Relaxed point defects in In2Sc2Ir4Ba5Sr7O24 (P2)

Each is one defect in a periodic cell, named by the atoms that it adds and removes. Nearby atoms may have rearranged, and its site needn't be the most stable one. Unless it was free, the lattice is the bulk crystal's, which may come from another functional.

One interstitial In atom (Ba10In5Ir8O48Sc4Sr14, charge +1), loosely relaxed in r2SCAN:
89
Lattice="-6.4128 0 9.502 7.3206 0 9.4998 -6.8667 9.8677 0.0011" pbc="T T T"
O -1.053 1.557 1.12
O -6.556 9.185 1.912
O -3.023 5.712 1.962
Ir -4.978 5.029 2.281
Ba -2.395 3.21 2.936
O -5.545 6.58 3.46
In -5.394 8.711 3.93
O -1.479 1.012 4.22
O -4.7 4.168 4.157
In -6.632 5.118 4.736
Sr -3.123 6.304 4.776
O 1.969 1.085 5.322
O -1.684 4.19 5.31
Sr -7.726 8.838 5.431
O -7.736 6.623 6.001
O -0.781 6.657 5.978
O -3.922 8.297 6.011
Ba -0.528 1.994 6.545
Ba -4.01 3.199 6.49
O -2.73 0.495 6.705
O -6.292 4.503 6.825
O 0.569 4.493 6.842
O 4.114 0.654 6.909
Ir -11.595 9.844 7.046
Ir 2.158 0.02 7.136
Ir -8.271 5.059 7.184
Ir -1.405 5.074 7.18
O -3.362 5.714 7.489
O -6.699 9.205 7.538
Sr -5.53 6.874 7.746
Sr -2.115 8.097 7.798
Sr -9.097 8.013 7.929
O -5.28 1.548 8.332
O 1.512 1.57 8.365
O -2.057 3.458 8.388
O -11.259 8.92 8.861
O -7.956 6.013 9.014
O -1.091 6.015 9.014
O -4.423 8.954 8.96
In 0.475 0.002 9.546
Sr 3.9 1.333 9.489
Sr -2.975 1.355 9.505
Ba -6.384 3.732 9.481
Ba 0.447 3.733 9.509
Sc -9.827 5.008 9.483
Sc -2.972 5.071 9.499
O 2.026 5.983 9.947
O -4.849 6.016 9.978
O -1.53 8.95 10.046
O -8.39 8.923 10.084
O 2.963 3.428 10.538
O -3.883 3.458 10.601
O -0.654 1.543 10.651
Sr -10.526 7.977 10.952
Sr -7.198 6.823 11.243
Sr -0.396 6.866 11.246
Sr -3.814 8.095 11.206
O -2.582 5.728 11.509
O -6.11 9.198 11.605
Ir -4.538 5.068 11.81
Ir 5.653 0.004 11.862
Ir -8.089 9.833 11.923
O 3.687 0.634 12.096
O -6.506 4.47 12.146
O 0.36 4.477 12.145
O -3.195 0.515 12.203
Ba 1.449 1.903 12.429
Ba -5.408 1.914 12.496
Ba -1.947 3.188 12.498
O -5.17 6.654 13.007
O -8.645 8.271 13.149
O -1.941 8.304 13.066
O -4.26 4.189 13.681
O -0.85 0.9 13.771
Sc 3.938 0.041 14.137
In -6.179 5.114 14.241
Sr -2.817 6.294 14.212
Sr -6.198 8.593 14.239
Sc -2.623 0.04 14.369
O 2.18 0.92 14.708
O -1.232 4.183 14.814
O -3.757 8.276 15.299
Ba -0.08 1.913 16.037
Ba -3.539 3.233 16.058
O -6.243 9.21 16.88
O -2.901 5.746 17.002
Sr -5.14 6.832 17.232
O -1.552 3.45 17.92
In 0.905 0.006 18.929

One interstitial In atom (Ba10In5Ir8O48Sc4Sr14, charge +2, atomic moments summing to 0.9 μB), loosely relaxed in r2SCAN:
89
Lattice="-6.4128 0 9.502 7.3206 0 9.4998 -6.8667 9.8677 0.0011" pbc="T T T"
O -1.053 1.554 1.151
O -3.019 5.697 1.968
O -6.54 9.2 2.044
Ir -4.995 5.073 2.305
Ba -2.412 3.203 2.977
O -5.638 6.653 3.517
In -4.996 8.779 3.652
O -4.708 4.219 4.18
O -1.432 0.96 4.266
In -6.651 5.102 4.757
Sr -3.139 6.279 4.795
Sr -7.335 8.735 5.164
O 1.828 0.862 5.25
O -1.7 4.189 5.321
O -7.749 6.629 6.003
O -0.802 6.666 5.973
O -4.081 8.288 5.951
Ba -4.023 3.203 6.509
Ba -0.584 1.956 6.561
O -2.774 0.546 6.763
O -6.314 4.503 6.847
O 0.549 4.481 6.841
O 4.093 0.632 6.897
Ir -11.624 9.856 7.066
Ir -4.746 9.854 7.117
Ir -8.299 5.058 7.189
Ir -1.419 5.081 7.186
O -3.371 5.743 7.494
O -6.717 9.189 7.474
Sr -5.56 6.845 7.771
Sr -9.063 8.066 7.78
Sr -2.125 8.088 7.819
O 1.515 1.553 8.347
O -5.307 1.547 8.362
O -2.07 3.476 8.403
O -11.292 8.927 8.859
O -8.003 6.033 9.013
O -1.102 6.024 9.017
O -4.423 8.971 8.955
Sr 3.893 1.333 9.513
Sr -2.981 1.369 9.498
Ba -6.408 3.738 9.494
Ba 0.438 3.73 9.505
Sc -9.838 4.986 9.472
Sc -2.985 5.086 9.504
In -6.396 9.861 9.527
O 2.007 5.959 9.935
O -4.873 6.03 9.996
O -8.367 8.951 10.048
O -1.505 8.952 10.074
O -3.902 3.476 10.6
O 2.947 3.451 10.599
O -0.633 1.538 10.657
Sr -10.421 7.858 10.738
Sr -7.177 6.818 11.24
Sr -0.397 6.853 11.245
Sr -3.81 8.106 11.231
O -2.595 5.747 11.514
O -6.121 9.19 11.6
Ir -4.547 5.08 11.821
Ir 5.656 0.003 11.905
Ir -8.086 9.844 11.912
O 3.698 0.618 12.139
O -3.159 0.592 12.188
O -6.519 4.483 12.157
O 0.356 4.493 12.156
Ba 1.468 1.899 12.453
Ba -5.427 1.989 12.482
Ba -1.939 3.218 12.479
O -5.172 6.659 13.027
O -1.884 8.3 13.12
O -8.7 8.312 13.16
O -4.266 4.184 13.686
O -0.828 0.915 13.76
Sc 4.001 0.018 14.209
Sr -2.816 6.301 14.232
Sr -6.16 8.6 14.249
In -6.192 5.117 14.253
Sc -2.55 0.063 14.422
O 2.206 0.923 14.722
O -1.25 4.17 14.825
O -3.758 8.278 15.337
Ba -3.574 3.21 16.03
Ba -0.07 1.914 16.057
O -6.269 9.208 16.908
O -2.93 5.722 16.989
Sr -5.157 6.824 17.219
O -1.589 3.436 17.909
In -5.961 9.865 18.974

O in place of one Ba atom (Ba9In4Ir8O49Sc4Sr14, charge -2), loosely relaxed in r2SCAN:
88
Lattice="-6.4128 0 9.502 7.3206 0 9.4998 -6.8667 9.8677 0.0011" pbc="T T T"
O -1.08 1.554 1.163
O -3.081 5.808 2.015
O -6.565 9.182 2.091
Ir -5.03 5.127 2.328
Ba -2.394 3.256 3.029
O -5.665 6.705 3.518
O -1.143 0.733 4.168
O -4.729 4.302 4.153
Sc -3.242 0.089 4.811
In -6.601 5.104 4.815
Sr -6.635 8.606 4.825
Sc -3.197 9.839 4.778
O -3.235 1.987 4.919
Sr -3.244 6.239 4.87
O 1.802 0.897 5.246
O -1.6 4.372 5.274
O -4.186 8.291 5.887
O -7.688 6.661 6.006
O -0.739 6.726 6.032
Ba -0.987 2.038 6.425
Ba 2.819 3.169 6.521
O 4.083 0.627 6.817
O -6.328 4.528 6.891
O 0.565 4.487 6.853
O -2.841 0.352 7.02
Ir 2.106 0.012 7.109
Ir -8.291 5.068 7.21
Ir -1.384 5.141 7.186
O -6.713 9.201 7.442
O -3.293 5.902 7.523
Sr -5.544 6.844 7.766
Sr -8.994 8.033 7.829
Sr -2.148 8.144 7.787
O -5.359 1.467 8.419
O 1.525 1.574 8.363
O -2.008 3.533 8.427
O -1.064 6.04 9.036
O -11.306 8.91 8.993
O -4.432 8.981 8.96
O -7.963 5.996 9.05
Sr -3.017 1.433 9.394
Ba -6.34 3.711 9.438
Sc -2.962 5.084 9.444
In 0.443 0.02 9.508
Sr 3.877 1.365 9.523
Ba 0.454 3.708 9.505
Sc -9.856 5.073 9.53
In 0.436 9.848 9.541
O -4.873 6.016 9.982
O 1.993 6.036 9.979
O -8.395 8.957 10.091
O -1.552 8.952 10.074
O -3.883 3.472 10.594
O 2.947 3.492 10.64
O -0.61 1.562 10.688
Sr -3.824 8.08 11.229
Sr -7.263 6.84 11.257
Sr -0.379 6.824 11.273
Sr -10.666 8.119 11.273
O -2.574 5.734 11.474
O -6.106 9.203 11.596
Ir -4.521 5.076 11.801
Ir -1.2 9.819 11.905
Ir -8.062 9.863 11.93
O 3.718 0.497 12.059
O -6.48 4.486 12.136
O -3.15 0.611 12.224
O 0.35 4.48 12.18
Ba -5.371 1.893 12.491
Ba -1.914 3.195 12.486
Ba 1.626 1.929 12.68
O -5.136 6.671 13.001
O -1.773 8.249 13.113
O -8.656 8.271 13.163
O -4.218 4.201 13.675
O -0.87 0.902 13.785
In -6.125 5.157 14.249
Sr -6.239 8.556 14.229
Sr -2.724 6.351 14.274
O -1.242 4.182 14.842
O 2.023 0.598 14.87
O -3.76 8.178 15.457
Ba 0.003 1.935 16.049
Ir -4.333 9.752 16.663
O -2.939 5.701 17.036
O -6.288 9.165 16.99
Sr -5.13 6.813 17.275
O -1.607 3.465 17.934

O in place of one Ba atom (Ba9In4Ir8O49Sc4Sr14, charge -4), loosely relaxed in r2SCAN:
88
Lattice="-6.4128 0 9.502 7.3206 0 9.4998 -6.8667 9.8677 0.0011" pbc="T T T"
O -1.071 1.556 1.146
O -3.089 5.806 2.023
O -6.544 9.174 2.083
Ir -5.049 5.131 2.323
Ba -2.417 3.206 3.068
O -5.68 6.707 3.524
O -1.086 0.737 4.209
O -4.766 4.302 4.157
In -6.621 5.106 4.812
Sr -6.677 8.621 4.82
Sc -3.204 9.839 4.773
Sc -3.267 0.242 4.853
Sr -3.262 6.226 4.862
O -3.235 2.106 5.031
O 1.829 0.914 5.25
O -1.59 4.397 5.266
O -4.192 8.286 5.886
O -7.699 6.659 6.012
O -0.744 6.73 6.03
Ba -1.001 2.04 6.419
O 4.093 0.625 6.814
O -6.332 4.527 6.892
O 0.576 4.5 6.852
O -2.773 0.322 7.025
Ir 2.112 0.011 7.113
Ir -8.3 5.059 7.214
Ir -1.383 5.148 7.187
O -6.707 9.193 7.442
O -3.305 5.905 7.52
Sr -5.554 6.846 7.764
Sr -9.03 8.032 7.823
Sr -2.153 8.149 7.778
O -5.374 1.475 8.413
O 1.535 1.572 8.375
O -2.013 3.54 8.437
O -1.073 6.042 9.045
O -11.296 8.923 9.022
O -4.447 8.964 8.964
O -7.967 5.984 9.057
Sr -3.045 1.398 9.343
Ba -6.354 3.699 9.446
Sc -2.968 5.09 9.439
In 0.435 0.011 9.501
Sr 3.896 1.342 9.542
Ba 0.448 3.72 9.498
Sc -9.866 5.065 9.54
In 0.433 9.829 9.528
O -4.883 6.021 9.977
O 1.994 6.037 9.959
O -1.578 8.957 10.032
O -8.386 8.924 10.088
O -3.89 3.473 10.58
O 2.934 3.493 10.627
O -0.63 1.557 10.665
Sr -7.27 6.835 11.259
Sr -0.394 6.859 11.273
Sr -10.681 8.117 11.27
Sr -3.802 8.122 11.257
O -2.583 5.739 11.467
O -6.116 9.198 11.583
Ir -4.528 5.076 11.794
Ir -1.2 9.821 11.898
Ir -8.08 9.857 11.92
O 3.685 0.559 12.071
O -6.49 4.481 12.135
O -3.173 0.599 12.217
O 0.317 4.496 12.168
Ba -5.406 1.869 12.488
Ba -1.936 3.191 12.467
Ba 1.592 1.922 12.66
O -5.142 6.671 12.989
O -1.775 8.237 13.09
O -8.67 8.263 13.16
O -4.219 4.202 13.673
O -0.922 0.93 13.768
In -6.12 5.16 14.247
Sr -6.243 8.545 14.226
Sr -2.731 6.386 14.27
O 1.957 0.549 14.758
O -1.254 4.182 14.837
O -3.783 8.141 15.48
Ba 0.055 1.904 16.021
Ba -3.584 3.164 16.025
Ir -4.338 9.748 16.644
O -2.951 5.683 17.045
O -6.326 9.176 16.974
Sr -5.133 6.854 17.269
O -1.612 3.455 17.937

O in place of one Ba atom (Ba9In4Ir8O49Sc4Sr14, charge -3, atomic moments summing to 0.9 μB), loosely relaxed in r2SCAN:
88
Lattice="-6.4128 0 9.502 7.3206 0 9.4998 -6.8667 9.8677 0.0011" pbc="T T T"
O -1.081 1.557 1.158
O -3.087 5.808 2.017
O -6.566 9.178 2.086
Ir -5.043 5.127 2.326
Ba -2.412 3.244 3.038
O -5.676 6.706 3.524
O -1.127 0.73 4.179
O -4.753 4.295 4.159
Sc -3.258 0.158 4.835
In -6.612 5.104 4.814
Sr -6.654 8.611 4.826
Sc -3.205 9.843 4.774
Sr -3.26 6.232 4.868
O -3.216 2.04 4.972
O 1.807 0.908 5.244
O -1.597 4.383 5.268
O -4.194 8.291 5.885
O -7.697 6.663 6.007
O -0.746 6.731 6.026
Ba -0.99 2.039 6.429
O 4.085 0.627 6.816
O 0.569 4.491 6.847
O -6.333 4.528 6.891
O -2.818 0.338 7.018
Ir 2.103 0.015 7.109
Ir -8.299 5.064 7.21
Ir -1.386 5.146 7.185
O -6.717 9.199 7.44
O -3.303 5.905 7.522
Sr -5.552 6.846 7.763
Sr -9.018 8.032 7.826
Sr -2.156 8.145 7.782
O -5.371 1.473 8.415
O 1.523 1.576 8.367
O -2.014 3.534 8.43
O -1.074 6.045 9.041
O -11.311 8.92 9.009
O -4.444 8.976 8.961
O -7.97 5.991 9.052
Sr -3.032 1.416 9.374
Ba -6.35 3.709 9.44
Sc -2.968 5.087 9.438
In 0.434 0.017 9.503
Sr 3.878 1.358 9.522
Ba 0.445 3.718 9.503
Sc -9.867 5.072 9.532
In 0.431 9.843 9.535
O -4.881 6.021 9.978
O 1.992 6.038 9.965
O -8.393 8.942 10.086
O -1.568 8.959 10.062
O -3.892 3.473 10.587
O 2.937 3.491 10.627
O -0.623 1.562 10.674
Sr -3.82 8.098 11.238
Sr -7.272 6.841 11.257
Sr -0.388 6.834 11.274
Sr -10.677 8.115 11.27
O -2.583 5.738 11.469
O -6.111 9.204 11.587
Ir -4.529 5.078 11.796
Ir -1.205 9.821 11.904
Ir -8.075 9.862 11.924
O 3.708 0.529 12.067
O -6.49 4.485 12.133
O -3.168 0.606 12.217
O 0.329 4.486 12.175
Ba -5.387 1.887 12.487
Ba -1.927 3.194 12.474
Ba 1.602 1.927 12.659
O -5.143 6.674 12.994
O -1.779 8.243 13.099
O -8.67 8.269 13.162
O -4.223 4.202 13.672
O -0.9 0.92 13.777
In -6.127 5.161 14.246
Sr -6.247 8.557 14.224
Sr -2.732 6.367 14.273
O 1.996 0.577 14.818
O -1.25 4.184 14.836
O -3.777 8.157 15.475
Ba 0.02 1.924 16.033
Ba -3.589 3.168 16.019
Ir -4.342 9.749 16.656
O -2.951 5.69 17.038
O -6.311 9.172 16.986
Sr -5.139 6.827 17.27
O -1.611 3.46 17.933

O in place of one Sr atom (Ba10In4Ir8O49Sc4Sr13, charge -2), loosely relaxed in r2SCAN:
88
Lattice="-6.4128 0 9.502 7.3206 0 9.4998 -6.8667 9.8677 0.0011" pbc="T T T"
O -1.086 1.544 1.124
O -3.06 5.728 2.007
O -6.548 9.17 2.049
Ir -5.006 5.061 2.325
Ba -2.408 3.176 3.013
O -5.632 6.643 3.523
O -1.322 0.855 4.201
O -4.717 4.166 4.217
In -6.654 5.063 4.749
Sr -6.636 8.552 4.719
Sr -3.237 6.277 4.764
Sc -3.192 9.78 4.766
O 1.798 0.825 5.22
O -1.699 4.179 5.322
O -4.19 8.217 5.902
O -7.667 6.643 5.964
O -0.874 6.706 5.984
Ba -0.5 1.714 6.433
O -2.805 0.529 6.66
Ba -3.973 3.047 6.716
O 4.062 0.58 6.836
O 0.568 4.493 6.829
O -6.324 4.456 6.85
Ir -4.756 9.819 7.106
Ir -8.307 5.062 7.165
Ir -1.398 5.084 7.17
O -6.723 9.148 7.435
O -3.385 5.695 7.549
Sr -5.622 6.833 7.76
Sr -2.155 8.08 7.774
Sr -9.07 8.2 7.836
O -1.644 3.283 8.009
O -5.477 1.505 8.275
O 1.544 1.533 8.348
O -11.38 8.816 8.866
O -7.991 6 8.999
O -1.133 5.992 9.038
O -4.435 8.941 8.958
O -2.485 3.253 9.267
Sr 3.883 1.323 9.491
Ba -6.448 3.704 9.494
Ba 0.45 3.672 9.527
Sc -9.866 5.077 9.495
In -6.431 9.828 9.528
Sc -3.089 5.173 9.607
O 1.985 5.996 9.993
O -4.965 6.113 10.041
O -1.515 8.935 10.018
O -8.303 8.825 10.126
O 2.974 3.46 10.599
O -0.448 1.483 10.748
O -4.147 3.594 10.729
Sr -0.375 6.837 11.238
Sr -10.624 8.195 11.152
Sr -7.262 6.833 11.27
Sr -3.838 8.128 11.261
O -2.643 5.809 11.562
O -6.068 9.144 11.629
Ir -4.627 5.166 11.886
Ir -8.033 9.8 11.946
Ir -1.197 9.833 11.867
O 3.716 0.598 12.15
Ba -2.012 3.068 12.229
O -6.567 4.496 12.187
O 0.33 4.46 12.151
O -3.13 0.529 12.308
Ba -5.346 1.827 12.386
Ba 1.489 1.879 12.511
O -1.758 8.247 13.105
O -5.213 6.719 13.155
O -8.662 8.218 13.16
O -4.293 4.191 13.684
O -0.88 0.865 13.788
Sr -2.744 6.288 14.238
Sc -2.76 9.788 14.219
In -6.217 5.129 14.273
Sr -6.214 8.619 14.284
O 2.243 0.873 14.717
O -1.265 4.161 14.776
O -3.721 8.234 15.336
Ba -0.136 1.878 16.004
Ba -3.572 3.173 15.966
Ir -4.323 9.81 16.555
O -6.296 9.152 16.879
O -2.936 5.729 16.98
Sr -5.136 6.824 17.241
O -1.652 3.462 17.886
In -5.935 9.831 18.961

O in place of one Sr atom (Ba10In4Ir8O49Sc4Sr13, charge -4), loosely relaxed in r2SCAN:
88
Lattice="-6.4128 0 9.502 7.3206 0 9.4998 -6.8667 9.8677 0.0011" pbc="T T T"
O -1.067 1.566 1.137
O -3.057 5.72 2.017
O -6.551 9.184 2.034
Ir -5.014 5.082 2.317
Ba -2.409 3.194 3.014
O -5.636 6.673 3.521
O -1.325 0.858 4.194
O -4.724 4.201 4.222
In -6.663 5.092 4.742
Sr -3.264 6.301 4.789
Sr -6.664 8.59 4.77
Sc -3.205 9.797 4.808
O 1.8 0.863 5.241
O -1.762 4.239 5.341
O -7.695 6.615 5.921
O -0.794 6.702 5.935
O -4.21 8.246 5.898
O -2.946 0.649 6.476
Ba -0.59 1.856 6.519
Ba -3.969 3.097 6.712
O -6.323 4.476 6.849
O 4.075 0.637 6.882
O 0.508 4.502 6.873
Ir -4.754 9.844 7.118
Ir -8.314 5.065 7.168
Ir -1.457 5.175 7.197
O -6.642 9.028 7.239
O -3.413 5.844 7.512
Sr -5.676 6.857 7.779
Sr -2.175 8.128 7.764
Sr -9.017 8.744 7.998
O -5.498 1.53 8.253
O 1.658 1.612 8.349
O -2.136 3.699 8.433
O -1.236 1.026 8.6
O -11.408 8.872 8.854
O -7.974 5.965 9.014
O -1.12 6.11 9.021
O -4.515 8.981 8.991
In 0.316 0.093 9.521
Sr 3.868 1.348 9.491
Ba 0.258 3.539 9.48
Ba -6.419 3.713 9.496
Sc -9.874 5.1 9.479
Sc -3.032 5.156 9.53
O 1.98 6.026 9.997
O -4.936 6.072 10.031
O -1.533 8.972 10.003
O -8.342 8.687 10.311
O 2.963 3.49 10.596
O -3.977 3.575 10.598
O -0.411 1.586 11.051
Sr -0.372 6.842 11.228
Sr -3.868 8.119 11.22
Sr -10.628 8.179 11.191
Sr -7.247 6.8 11.287
O -2.625 5.783 11.539
O -6.067 9.159 11.637
Ir -4.583 5.102 11.848
Ir -1.196 9.845 11.856
Ir -8.029 9.795 12.031
O 3.719 0.618 12.111
O 0.318 4.501 12.143
O -6.534 4.428 12.186
O -3.131 0.527 12.354
Ba -5.331 1.823 12.405
Ba -2 3.101 12.359
Ba 1.538 1.943 12.525
O -5.201 6.659 13.091
O -1.781 8.244 13.07
O -8.689 8.197 13.198
O -4.286 4.176 13.691
O -0.901 0.9 13.847
Sc -2.807 9.795 14.141
Sr -6.219 8.611 14.244
In -6.215 5.108 14.283
Sr -2.742 6.323 14.285
O 2.145 0.854 14.673
O -1.278 4.162 14.782
O -3.802 8.265 15.27
Ba -0.148 1.909 16.015
Ba -3.595 3.184 16.014
Ir -4.386 9.84 16.504
O -6.329 9.154 16.883
O -2.966 5.677 16.956
Sr -5.116 6.835 17.251
O -1.632 3.471 17.909
In -5.946 9.848 18.951

O in place of one Sr atom (Ba10In4Ir8O49Sc4Sr13, charge -1, atomic moments summing to 1 μB), loosely relaxed in r2SCAN:
88
Lattice="-6.4128 0 9.502 7.3206 0 9.4998 -6.8667 9.8677 0.0011" pbc="T T T"
O -1.077 1.538 1.12
O -3.062 5.731 2.006
O -6.552 9.169 2.043
Ir -5.006 5.061 2.325
Ba -2.405 3.18 3.004
O -5.632 6.644 3.523
O -1.323 0.857 4.2
O -4.715 4.165 4.216
In -6.654 5.064 4.748
Sr -6.636 8.551 4.722
Sr -3.243 6.28 4.752
Sc -3.2 9.779 4.77
O 1.798 0.827 5.223
O -1.701 4.184 5.321
O -4.188 8.219 5.9
O -7.667 6.644 5.967
O -0.87 6.701 5.984
Ba -0.503 1.713 6.438
O -2.81 0.527 6.662
Ba -3.981 3.069 6.697
O 4.06 0.582 6.829
O -6.325 4.454 6.849
O 0.561 4.492 6.83
Ir -4.756 9.819 7.107
Ir -8.306 5.062 7.166
Ir -1.401 5.087 7.168
O -6.72 9.148 7.441
O -3.384 5.698 7.549
Sr -5.622 6.829 7.757
Sr -2.157 8.083 7.772
Sr -9.054 8.191 7.838
O -1.656 3.295 8.014
O -5.462 1.49 8.254
O 1.538 1.527 8.352
O -11.374 8.817 8.851
O -7.989 5.998 8.999
O -1.135 5.988 9.034
O -4.437 8.94 8.958
O -2.495 3.259 9.269
Sr 3.884 1.329 9.49
Ba -6.449 3.695 9.471
Ba 0.451 3.671 9.532
Sc -9.867 5.076 9.494
In -6.426 9.824 9.528
Sc -3.083 5.182 9.601
O 1.983 5.996 9.995
O -1.516 8.934 10.018
O -4.964 6.109 10.054
O -8.312 8.83 10.138
O 2.972 3.461 10.599
O -0.46 1.472 10.767
O -4.145 3.612 10.758
Sr -10.643 8.186 11.149
Sr -0.373 6.833 11.241
Sr -7.275 6.825 11.254
Sr -3.834 8.141 11.256
O -2.654 5.81 11.571
O -6.082 9.141 11.637
Ir -4.625 5.167 11.891
Ir -8.04 9.801 11.939
Ir -1.197 9.833 11.865
O 3.718 0.6 12.154
Ba -1.994 3.08 12.25
O -6.555 4.5 12.183
O 0.332 4.458 12.151
O -3.127 0.529 12.306
Ba -5.351 1.814 12.395
Ba 1.5 1.889 12.513
O -5.198 6.712 13.134
O -8.65 8.224 13.141
O -1.762 8.249 13.105
O -4.287 4.199 13.681
O -0.874 0.854 13.772
Sc -2.752 9.79 14.214
In -6.216 5.122 14.276
Sr -2.723 6.294 14.258
Sr -6.215 8.606 14.282
O 2.238 0.86 14.728
O -1.266 4.16 14.778
O -3.733 8.237 15.354
Ba -0.145 1.888 16
Ba -3.576 3.178 15.98
Ir -4.318 9.807 16.558
O -6.287 9.151 16.871
O -2.933 5.732 16.979
Sr -5.137 6.811 17.25
O -1.646 3.462 17.887
In -5.941 9.824 18.957

O in place of one Sr atom (Ba10In4Ir8O49Sc4Sr13, charge -3, atomic moments summing to 0.9 μB), loosely relaxed in r2SCAN:
88
Lattice="-6.4128 0 9.502 7.3206 0 9.4998 -6.8667 9.8677 0.0011" pbc="T T T"
O -1.067 1.568 1.138
O -3.069 5.735 2.019
O -6.56 9.188 2.043
Ir -5.022 5.074 2.315
Ba -2.406 3.197 3.008
O -5.645 6.667 3.518
O -1.326 0.872 4.206
O -4.728 4.19 4.214
In -6.663 5.093 4.742
Sr -3.253 6.302 4.779
Sr -6.678 8.595 4.768
Sc -3.224 9.81 4.823
O 1.792 0.878 5.245
O -1.753 4.229 5.337
O -7.692 6.627 5.923
O -0.795 6.698 5.929
O -4.204 8.252 5.885
O -2.927 0.64 6.512
Ba -0.601 1.859 6.534
Ba -3.986 3.107 6.707
O -6.326 4.481 6.847
O 4.076 0.643 6.87
O 0.513 4.494 6.873
Ir -4.746 9.847 7.11
Ir -8.312 5.08 7.17
Ir -1.45 5.166 7.19
O -6.64 9.046 7.266
O -3.406 5.833 7.501
Sr -5.66 6.845 7.761
Sr -2.166 8.124 7.766
Sr -9.027 8.687 8.005
O -5.501 1.532 8.255
O 1.65 1.596 8.36
O -2.115 3.678 8.424
O -1.223 0.992 8.676
O -11.408 8.872 8.859
O -7.982 6.001 9.01
O -1.116 6.1 9.016
O -4.485 8.966 8.973
In 0.386 0.038 9.495
Sr 3.886 1.357 9.491
Ba 0.279 3.566 9.483
Ba -6.414 3.714 9.486
Sc -9.875 5.106 9.48
Sc -3.028 5.145 9.516
O 1.97 6.016 9.995
O -4.931 6.074 10.023
O -1.533 8.972 10.012
O -8.379 8.728 10.353
O 2.956 3.486 10.592
O -3.971 3.577 10.596
O -0.514 1.512 11.022
Sr -0.383 6.841 11.226
Sr -3.847 8.111 11.223
Sr -10.687 8.162 11.194
Sr -7.242 6.784 11.279
O -2.623 5.783 11.529
O -6.082 9.165 11.607
Ir -4.581 5.108 11.841
Ir -1.199 9.852 11.863
Ir -8.042 9.793 12.011
O 3.711 0.623 12.118
O 0.313 4.474 12.138
O -6.533 4.438 12.178
O -3.132 0.518 12.355
Ba -5.334 1.83 12.401
Ba -2.03 3.143 12.384
Ba 1.526 1.932 12.51
O -5.202 6.667 13.079
O -1.783 8.253 13.076
O -8.653 8.227 13.189
O -4.284 4.185 13.688
O -0.892 0.872 13.815
Sc -2.798 9.806 14.155
In -6.212 5.108 14.277
Sr -2.741 6.333 14.293
Sr -6.188 8.6 14.264
O 2.158 0.865 14.674
O -1.276 4.167 14.789
O -3.791 8.271 15.284
Ba -0.144 1.912 16.009
Ba -3.593 3.195 16.019
Ir -4.38 9.845 16.513
O -6.326 9.161 16.88
O -2.962 5.697 16.963
Sr -5.122 6.836 17.254
O -1.628 3.485 17.912
In -5.951 9.853 18.953

O in place of one Sc atom (Ba10In4Ir8O49Sc3Sr14, charge -1, atomic moments summing to 1.9 μB), loosely relaxed in r2SCAN:
88
Lattice="-6.4128 0 9.502 7.3206 0 9.4998 -6.8667 9.8677 0.0011" pbc="T T T"
In -6.848 9.842 0.02
O -1.018 1.55 1.196
Sr -4.227 8.149 1.911
O -3.05 5.743 2.034
O -6.542 9.182 2.098
Ir -5.014 5.057 2.324
Ba -2.368 3.197 3.011
O -5.736 6.587 3.507
O -4.701 4.194 4.191
O -1.339 0.887 4.292
O -4.18 8.653 4.537
Sr -3.142 6.454 4.677
Sr -6.634 8.602 4.744
In -6.661 5.079 4.753
O -1.704 4.217 5.315
O 1.535 1.051 5.548
O -7.674 6.645 5.982
O -0.808 6.688 5.961
O -4.379 8.275 5.974
Ba -4.042 3.218 6.503
Ba -0.661 1.934 6.574
O -2.813 0.584 6.829
O 0.552 4.509 6.85
O -6.328 4.437 6.852
Ir 2.093 0.053 7.143
Ir -11.631 9.847 7.101
O 3.973 0.656 7.199
Ir -8.285 5.06 7.193
Ir -1.425 5.114 7.174
O -6.708 9.201 7.412
O -3.381 5.789 7.483
Sr -5.626 6.792 7.772
Sr -9.04 8.086 7.78
Sr -2.142 8.145 7.761
O -5.364 1.551 8.337
O 1.538 1.573 8.437
O -2.075 3.521 8.409
O -4.448 8.906 8.921
O -7.946 6.016 9
O -1.105 6.06 9.004
O -11.312 8.945 8.96
Sr -2.996 1.346 9.449
Ba -6.404 3.681 9.514
Ba 0.451 3.762 9.509
Sc -9.849 5.101 9.524
Sc -2.978 5.099 9.508
In -6.418 9.842 9.493
Sr 3.923 1.38 9.585
O -4.859 6.013 10.001
O 1.991 6.023 10.003
O -8.357 8.913 10.01
O -1.511 8.955 10.078
O -0.604 1.555 10.623
O -3.892 3.473 10.587
O 2.995 3.49 10.594
Sr -7.177 6.784 11.191
Sr -3.78 8.09 11.243
Sr -0.369 6.84 11.253
O -2.577 5.736 11.514
O -6.051 9.218 11.55
O -3.004 0.682 11.839
Ir -4.526 5.053 11.83
Ir -8.024 9.837 11.863
Ir -1.184 9.85 11.931
O 0.347 4.414 12.142
O 3.732 0.589 12.202
O -6.483 4.425 12.176
Ba 1.522 1.881 12.469
Ba -1.93 3.116 12.508
Ba -5.251 1.757 12.586
O -8.267 8.17 12.858
O -5.136 6.648 13.037
O -1.797 8.261 13.128
O -0.661 0.926 13.627
O -4.234 4.171 13.697
Sr -6.208 8.636 14.23
In -6.172 5.116 14.255
Sr -2.742 6.312 14.258
Sc -2.746 9.818 14.266
O 2.28 0.897 14.744
O -1.263 4.166 14.832
O -3.707 8.26 15.389
Ba -0.217 1.778 15.96
Ba -3.55 3.191 16.054
O -6.28 9.185 16.934
O -2.915 5.747 17.01
Sr -5.119 6.862 17.273
O -1.593 3.49 17.951
